Relaxed surfaces of KInTe2 (I4/mcm)

Miller indices refer to the conventional cell with roughly a = 8.6 Å, c = 7.3 Å. A slab's termination, or an adsorbate's site, needn't be the most stable one. Unless it was free, the lattice is the bulk crystal's, which may come from another functional.

A (110) slab (8 In, 8 K and 16 Te atoms), relaxed in r2SCAN+rVV10 with the first 12 atoms held:
32
Lattice="6.9432 0 0 -3.2089 6.1572 0 0 0 39.3067" pbc="T T F"
In 3.472 0 16.685
Te 6.237 0.428 16.685
Te 2.573 2.65 16.685
In -1.604 3.079 16.685
Te -0.671 4.618 18.827
K 0.934 1.539 19.653
K 2.801 4.618 19.653
Te 4.405 1.539 20.479
In 3.472 0 22.622
In -1.604 3.079 22.622
Te 1.161 3.507 22.622
Te -2.503 5.729 22.622
K 0.934 1.539 7.75
Te 4.405 1.539 8.289
In 5.304 3.079 10.5
Te 1.147 3.498 10.527
Te -2.489 5.738 10.527
In 0.298 6.156 10.5
Te 4.405 1.539 12.679
K 0.934 1.539 13.599
K 2.801 4.618 13.601
Te -0.671 4.618 14.509
Te 4.405 1.539 24.797
K 0.934 1.539 25.705
K 2.801 4.618 25.707
Te -0.671 4.618 26.627
In 3.437 0.001 28.807
Te 6.223 0.42 28.78
Te 2.587 2.659 28.78
In -1.57 3.078 28.807
Te -0.671 4.618 31.018
K 2.801 4.618 31.557
